Relaxed structures: Cu3VS2Te2

In Cu3VS2Te2, one Cu atom in 12 (site 2 of 2) was replaced by Zn or Ag. All runs used one cell of 32 atoms, in which the atoms and the lattice relaxed.

Cu3VS2Te2 (Cmm2), relaxed in r2SCAN+rVV10:
{"group": "Cmm2", "cell": {"a": 7.76, "b": 8.114, "c": 5.564}, "sites": [["Cu", "2a", 0, 0, 0.0005], ["Cu", "4c", 0.25, 0.25, 0.5378], ["S", "4e", 0, 0.2219, 0.7479], ["Te", "4d", 0.2302, 0.5, 0.2567], ["V", "2a", 0, 0, 0.5181]]}

Zn substituting for Cu (site 2 of 2) in Cu3VS2Te2 (Cmm2), 1 in 12, spin-polarized, relaxed in r2SCAN:
32
Lattice="-7.8497 -0.0757 -5.6069 7.8497 0.0757 -5.6069 -0.0806 -8.2823 -5.6069" pbc="T T T"
S -0.095 -6.513 -15.397
Te 5.666 -8.223 -12.674
Te -1.862 -4.162 -12.674
Cu -0.105 -8.264 -11.21
Cu -0.002 -0.038 -11.223
S -0.069 -6.471 -9.779
S -3.951 -5.949 -9.791
S 3.873 -5.915 -9.779
S -3.93 -2.323 -9.805
S 3.903 -2.31 -9.792
S -0.035 -1.856 -9.805
Zn -5.948 -6.269 -8.625
Cu -2.01 -6.222 -8.585
Cu 1.902 -6.193 -8.621
Cu 5.814 -6.163 -8.585
Cu -1.983 -2.09 -8.614
Cu 1.939 -2.078 -8.646
V -0.086 -8.278 -8.516
V -3.898 -4.099 -8.508
V 3.89 -4.108 -8.516
V -0.067 -0.08 -8.508
Te -6.046 -4.15 -7.062
Te 1.793 -4.118 -7.068
Te -5.758 -0.061 -7.068
Te 2.081 -0.029 -7.062
Te -1.825 -4.15 -7.041
Te -2.141 -0.029 -7.041
Cu -3.941 -4.197 -5.603
Cu 3.886 -4.065 -5.616
S -0.019 -1.793 -4.185
Cu -1.983 -2.09 -3.017
Cu 1.946 -2.025 -3.039

Zn substituting for Cu (site 2 of 2) in Cu3VS2Te2 (Cmm2), 1 in 12, spin-polarized, relaxed in PBEsol:
32
Lattice="-7.7316 -0.074 -5.5234 7.7316 0.074 -5.5234 -0.0787 -8.1624 -5.5234" pbc="T T T"
S -0.103 -6.4 -15.193
Te 5.545 -8.105 -12.469
Te -1.797 -4.102 -12.469
Te 1.744 -4.006 -12.461
Cu -0.006 -0.041 -11.057
Cu -0.1 -8.148 -11.045
S -0.066 -6.354 -9.653
S -3.881 -5.881 -9.669
S 3.814 -5.853 -9.653
S -3.87 -2.271 -9.672
S 3.844 -2.253 -9.663
S -0.036 -1.847 -9.672
Zn -5.858 -6.177 -8.496
Cu -1.978 -6.129 -8.46
Cu 1.874 -6.103 -8.493
Cu 5.726 -6.078 -8.46
Cu -1.953 -2.059 -8.485
Cu 1.905 -2.05 -8.515
V -0.084 -8.158 -8.385
V -3.845 -4.047 -8.379
V 3.832 -4.049 -8.385
V -0.06 -0.072 -8.379
Te -1.77 -4.089 -6.922
Te 1.733 -4.062 -6.941
Te -5.638 -0.056 -6.941
Te -2.135 -0.029 -6.922
Te 2.083 -0.039 -6.937
Cu -3.884 -4.133 -5.521
Cu 3.833 -4.003 -5.533
S -0.018 -1.791 -4.14
Cu -1.953 -2.059 -2.972
Cu 1.921 -1.994 -2.992

Zn substituting for Cu (site 2 of 2) in Cu3VS2Te2 (Cmm2), 1 in 12, spin-polarized, relaxed in r2SCAN+rVV10:
32
Lattice="-7.8074 -0.0736 -5.5509 7.8074 0.0736 -5.5509 -0.0788 -8.191 -5.5509" pbc="T T T"
S -0.096 -6.419 -15.259
Te 5.621 -8.135 -12.532
Te -1.836 -4.115 -12.532
Te 1.777 -4.03 -12.526
Cu -0.101 -8.171 -11.104
Cu -0.003 -0.04 -11.114
S -0.067 -6.377 -9.693
S -3.925 -5.904 -9.708
S 3.853 -5.872 -9.693
S -3.909 -2.276 -9.718
S 3.882 -2.265 -9.707
S -0.034 -1.857 -9.718
Cu 1.929 -2.054 -8.562
Zn -5.915 -6.198 -8.548
Cu -1.998 -6.152 -8.502
Cu 1.893 -6.125 -8.538
Cu 5.784 -6.098 -8.502
Cu -1.972 -2.066 -8.529
V -0.084 -8.186 -8.427
V -3.878 -4.054 -8.419
V 3.87 -4.064 -8.427
V -0.065 -0.078 -8.419
Te -1.8 -4.104 -6.953
Te 1.769 -4.074 -6.98
Te -5.712 -0.058 -6.98
Te -2.143 -0.028 -6.953
Te 2.088 -0.029 -6.975
Cu -3.921 -4.153 -5.553
Cu 3.867 -4.019 -5.563
S -0.018 -1.794 -4.156
Cu -1.972 -2.066 -2.992
Cu 1.936 -2.005 -3.011

Ag substituting for Cu (site 2 of 2) in Cu3VS2Te2 (Cmm2), 1 in 12, relaxed in r2SCAN:
32
Lattice="-7.8569 -0.0705 -5.6263 7.8569 0.0705 -5.6263 -0.0751 -8.2981 -5.6263" pbc="T T T"
S -0.236 -6.589 -15.508
Te 5.65 -8.235 -12.767
Te -1.834 -4.177 -12.767
Te -5.862 -8.338 -12.689
S -3.805 -5.893 -9.881
S -0.031 -6.496 -9.822
S 3.847 -5.916 -9.822
S -3.921 -2.325 -9.814
S 3.894 -2.309 -9.804
S -0.045 -1.859 -9.814
Ag -5.949 -6.276 -8.66
Cu 1.911 -2.114 -8.656
Cu -1.947 -6.195 -8.627
Cu 1.908 -6.206 -8.63
Cu 5.762 -6.216 -8.627
V -3.916 -4.138 -8.55
Cu -1.983 -2.092 -8.621
V -0.05 -0.046 -8.55
V -0.078 -8.294 -8.544
V 3.894 -4.118 -8.544
Te -6.007 -4.067 -7.056
Te -1.835 -4.149 -7.065
Te 1.821 -4.144 -7.062
Te 2.041 -0.117 -7.056
Te -2.131 -0.036 -7.065
Cu -3.927 -4.168 -5.612
Cu 3.959 -4.024 -5.648
Cu -0.039 -0.016 -5.612
Cu 7.788 -0.019 -5.648
S -0.003 -1.805 -4.177
Cu -1.983 -2.092 -3.041
Cu 1.98 -2 -3.03

Ag substituting for Cu (site 2 of 2) in Cu3VS2Te2 (Cmm2), 1 in 12, relaxed in PBEsol:
32
Lattice="-7.7376 -0.0625 -5.5462 7.7376 0.0625 -5.5462 -0.0666 -8.1746 -5.5462" pbc="T T T"
S -0.209 -6.461 -15.301
Te 5.54 -8.116 -12.563
Te -1.772 -4.114 -12.563
Te -5.731 -8.207 -12.495
S -3.76 -5.832 -9.755
S -0.028 -6.376 -9.703
S 3.797 -5.855 -9.703
S -3.862 -2.267 -9.696
S 3.842 -2.255 -9.683
S -0.04 -1.851 -9.696
Ag -5.853 -6.178 -8.513
Cu -1.919 -6.105 -8.505
Cu 1.884 -6.115 -8.513
Cu 5.688 -6.126 -8.505
Cu -1.951 -2.059 -8.504
Cu 1.887 -2.085 -8.54
V -0.071 -8.17 -8.42
V -3.86 -4.075 -8.425
V 3.84 -4.061 -8.42
V -0.042 -0.044 -8.425
Te -1.773 -4.086 -6.952
Te -2.129 -0.033 -6.952
Te 1.762 -4.086 -6.949
Te -5.95 -3.993 -6.932
Te 2.048 -0.126 -6.932
Cu 3.896 -3.973 -5.568
Cu 7.677 -0.02 -5.568
Cu -3.863 -4.104 -5.534
Cu -0.039 -0.014 -5.534
S -0.007 -1.802 -4.137
Cu -1.951 -2.059 -2.992
Cu 1.948 -1.971 -2.993

Ag substituting for Cu (site 2 of 2) in Cu3VS2Te2 (Cmm2), 1 in 12, relaxed in r2SCAN+rVV10:
32
Lattice="-7.8173 -0.0675 -5.5709 7.8173 0.0675 -5.5709 -0.0724 -8.204 -5.5709" pbc="T T T"
S -0.24 -6.494 -15.372
Te 5.607 -8.147 -12.629
Te -1.807 -4.125 -12.629
Te -5.817 -8.244 -12.543
S -3.777 -5.846 -9.801
S -0.026 -6.399 -9.734
S 3.826 -5.874 -9.734
S -3.899 -2.275 -9.724
S 3.873 -2.264 -9.722
S -0.045 -1.86 -9.724
Ag -5.917 -6.204 -8.606
Cu 1.903 -2.088 -8.572
V -0.074 -8.2 -8.456
Cu -1.933 -6.124 -8.541
Cu 1.9 -6.136 -8.541
Cu 5.733 -6.149 -8.541
V -3.894 -4.093 -8.462
V 3.874 -4.072 -8.456
Cu -1.972 -2.068 -8.533
V -0.05 -0.043 -8.462
Te -1.811 -4.102 -6.975
Te 1.8 -4.096 -6.972
Te -5.993 -4.031 -6.974
Te 2.049 -0.105 -6.974
Te -2.134 -0.033 -6.975
Cu -3.91 -4.127 -5.562
Cu 3.944 -3.972 -5.596
Cu -0.035 -0.009 -5.562
Cu 7.746 -0.029 -5.596
S 0 -1.804 -4.151
Cu -1.972 -2.068 -3.023
Cu 1.97 -1.98 -3.001
